Relaxed structures from a DFT study of RuO4 adsorbed on bare bixbyite Y2O3(111)

They can include metastable forms and reference structures, such as a clean host or a free molecule. Learned potentials proposed many of the starting structures, and made any amorphous part.

A slab (O76RuY48), relaxed in r2SCAN+rVV10 with the first 40 atoms held:
125
Lattice="14.9658 0 0 -7.4829 12.9608 0 0 0 25" pbc="T T F"
O -0.028 6.558 5
O -1.793 9.699 5
O 1.81 9.658 5.001
O 3.585 6.307 5.317
O -3.818 6.697 5.316
O 0.222 12.912 5.317
O 9.199 3.11 5.449
O 7.665 6.412 5.45
O 10.955 0.029 5.457
O 5.573 3.434 5.451
O 2.027 3.454 5.459
O 9.457 9.473 5.458
Y 7.277 2.026 5.811
Y 9.565 5.29 5.811
Y 5.596 5.64 5.811
Y -0.003 8.639 5.75
Y -1.866 5.791 5.893
Y 3.393 8.45 5.894
Y -1.538 11.675 5.894
Y 11.103 2.109 6.04
Y 3.754 2.286 6.041
Y 1.62 5.535 6.039
Y 7.582 8.562 6.041
Y -3.504 8.785 6.039
Y 1.873 11.597 6.039
Y 0.318 2.337 6.259
Y -5.621 11.512 6.259
Y 5.294 12.068 6.259
O 1.976 0.774 6.368
O 13.301 1.325 6.368
O 7.161 10.857 6.368
O 5.379 0.816 6.641
O 11.563 4.25 6.64
O 5.496 7.889 6.642
O -0.355 4.382 6.806
O 3.86 10.463 6.805
O -3.515 11.072 6.805
O -1.696 7.598 7.076
O 1.743 7.694 7.076
O -0.058 10.624 7.076
O 7.555 2.283 7.975
O 5.681 5.274 7.979
O 9.21 5.401 7.978
O 10.998 1.9 8.214
O 3.625 2.485 8.213
O 7.817 8.575 8.214
O 0.29 2.112 8.44
O 2.009 5.131 8.36
O -4.049 8.654 8.356
O -5.806 11.65 8.44
O 2.036 12.139 8.357
O 5.505 12.155 8.439
Y 2.135 0.878 8.835
Y 5.579 1.338 8.808
Y 13.135 1.412 8.836
Y 11.015 4.161 8.809
Y 5.845 7.452 8.817
Y 7.17 10.667 8.824
Y 0.003 4.324 9.022
Y 7.482 4.317 9.015
Y -3.745 10.797 9.015
Y 3.731 10.797 9.018
Y 9.111 1.183 9.223
Y 3.951 4.479 9.218
Y 1.836 7.237 9.212
Y 9.385 7.298 9.223
Y -2.136 7.76 9.201
Y 0.3 10.934 9.197
O -0.291 6.528 9.605
O 1.966 9.456 9.582
O -1.695 9.948 9.591
O -2.009 3.509 9.68
O 5.447 9.466 9.685
O -3.442 12.943 9.675
O 7.144 0.075 9.82
O 11.334 6.155 9.821
O 3.966 6.734 9.837
O 7.415 6.356 10.049
O 5.755 3.232 10.051
O 9.283 3.363 10.055
O 13.211 0.938 10.963
O 1.688 1.042 10.962
O 7.537 10.97 10.963
O 0.359 4.261 11.238
O -3.979 10.523 11.229
O 3.634 11.114 11.245
O 9.474 0.739 11.39
O 3.397 4.365 11.389
O 9.578 7.824 11.399
O 1.667 7.34 11.65
O 0.295 10.751 11.611
O -1.979 7.863 11.666
Y -0.311 6.31 11.789
Y 2.141 9.563 11.8
Y -1.868 10.085 11.773
Y 7.386 0.068 11.995
Y -1.626 3.107 11.994
Y 3.824 6.44 12.038
Y 11.213 6.354 11.994
Y 5.641 10.035 11.973
Y -3.979 12.815 11.99
Y 9.029 9.924 12.147
Y 11.56 0.187 12.155
Y 1.86 2.845 12.156
Y 9.37 2.996 12.223
Y 5.41 3.326 12.22
Y 7.687 6.592 12.212
Y 0.007 0.011 12.284
O 5.779 5.503 12.541
O 7.305 2.218 12.579
O -2.029 5.186 12.568
O 9.392 5.2 12.575
O 4.036 8.596 12.612
O -1.977 12.126 12.566
O 3.815 1.933 12.713
O 11.379 2.329 12.717
O 7.247 8.68 12.701
O 0.019 2.079 13.035
O -5.693 11.899 13.029
O 5.681 11.943 13.03
O 2.335 9.663 14.184
O 3.429 6.877 14.385
Ru 3.606 8.579 14.717
O 5.172 9.213 14.792
O 3.176 8.536 16.36

A slab (O76RuY48, net moment 1.4 μB), relaxed in r2SCAN+rVV10 with the first 40 atoms held:
125
Lattice="14.9658 0 0 -7.4829 12.9608 0 0 0 25" pbc="T T F"
O -0.028 6.558 5
O -1.793 9.699 5
O 1.81 9.658 5.001
O 3.585 6.307 5.317
O -3.818 6.697 5.316
O 0.222 12.912 5.317
O 9.199 3.11 5.449
O 7.665 6.412 5.45
O 10.955 0.029 5.457
O 5.573 3.434 5.451
O 2.027 3.454 5.459
O 9.457 9.473 5.458
Y 7.277 2.026 5.811
Y 9.565 5.29 5.811
Y 5.596 5.64 5.811
Y -0.003 8.639 5.75
Y -1.866 5.791 5.893
Y 3.393 8.45 5.894
Y -1.538 11.675 5.894
Y 11.103 2.109 6.04
Y 3.754 2.286 6.041
Y 1.62 5.535 6.039
Y 7.582 8.562 6.041
Y -3.504 8.785 6.039
Y 1.873 11.597 6.039
Y 0.318 2.337 6.259
Y -5.621 11.512 6.259
Y 5.294 12.068 6.259
O 1.976 0.774 6.368
O 13.301 1.325 6.368
O 7.161 10.857 6.368
O 5.379 0.816 6.641
O 11.563 4.25 6.64
O 5.496 7.889 6.642
O -0.355 4.382 6.806
O 3.86 10.463 6.805
O -3.515 11.072 6.805
O -1.696 7.598 7.076
O 1.743 7.694 7.076
O -0.058 10.624 7.076
O 7.554 2.289 7.972
O 5.683 5.276 7.973
O 9.207 5.402 7.974
O 10.999 1.902 8.21
O 3.625 2.482 8.208
O 7.817 8.574 8.211
O 0.284 2.111 8.438
O 2.004 5.128 8.353
O -4.054 8.654 8.353
O -5.804 11.651 8.435
O 2.038 12.135 8.357
O 5.505 12.158 8.44
Y 2.135 0.877 8.819
Y 5.59 1.33 8.817
Y 13.127 1.409 8.833
Y 11.011 4.163 8.809
Y 5.849 7.455 8.811
Y 7.171 10.671 8.826
Y 0 4.327 9.018
Y 7.48 4.319 9.014
Y -3.735 10.793 9.022
Y 3.721 10.795 9.03
Y 9.105 1.178 9.22
Y 3.949 4.473 9.209
Y 1.829 7.24 9.211
Y 9.382 7.299 9.222
Y -2.139 7.768 9.208
Y 0.297 10.928 9.228
O -0.292 6.526 9.598
O 1.979 9.442 9.606
O -1.7 9.944 9.591
O -2.011 3.504 9.683
O 5.45 9.469 9.675
O -3.453 12.947 9.668
O 7.16 0.078 9.819
O 11.325 6.151 9.82
O 3.968 6.724 9.81
O 5.751 3.239 10.044
O 9.282 3.372 10.052
O 7.407 6.358 10.055
O 13.194 0.937 10.975
O 1.683 1.052 10.953
O 7.545 10.978 10.957
O 0.346 4.262 11.236
O -3.985 10.536 11.242
O 3.622 11.147 11.258
O 9.499 0.769 11.384
O 3.399 4.365 11.381
O 9.578 7.829 11.393
O -1.991 7.848 11.623
O 0.295 10.74 11.596
O 1.673 7.293 11.652
Y -0.322 6.319 11.782
Y 2.177 9.517 11.847
Y -1.861 10.082 11.823
Y 7.43 0.073 12.05
Y -1.624 3.116 11.987
Y 11.211 6.37 11.991
Y 3.85 6.511 11.983
Y 5.619 9.986 11.971
Y -3.994 12.825 11.962
Y 1.851 2.858 12.143
Y 9.021 9.921 12.148
Y 11.546 0.19 12.18
Y 9.362 3.023 12.218
Y 5.408 3.348 12.211
Y 7.679 6.611 12.223
Y 0 0.01 12.261
O 7.31 2.254 12.549
O 4.056 8.579 12.497
O -1.991 12.184 12.489
O -2.037 5.186 12.572
O 9.386 5.217 12.581
O 5.765 5.516 12.572
O 3.803 1.948 12.713
O 11.378 2.342 12.724
O 7.262 8.689 12.717
O 0.015 2.078 13.025
O -5.702 11.912 13.029
O 5.676 11.938 13.038
O 1.543 9.598 14.171
O -1.254 9.953 14.198
O 0.404 12.197 14.294
Ru 0.245 10.555 14.81
O 0.326 10.458 16.488
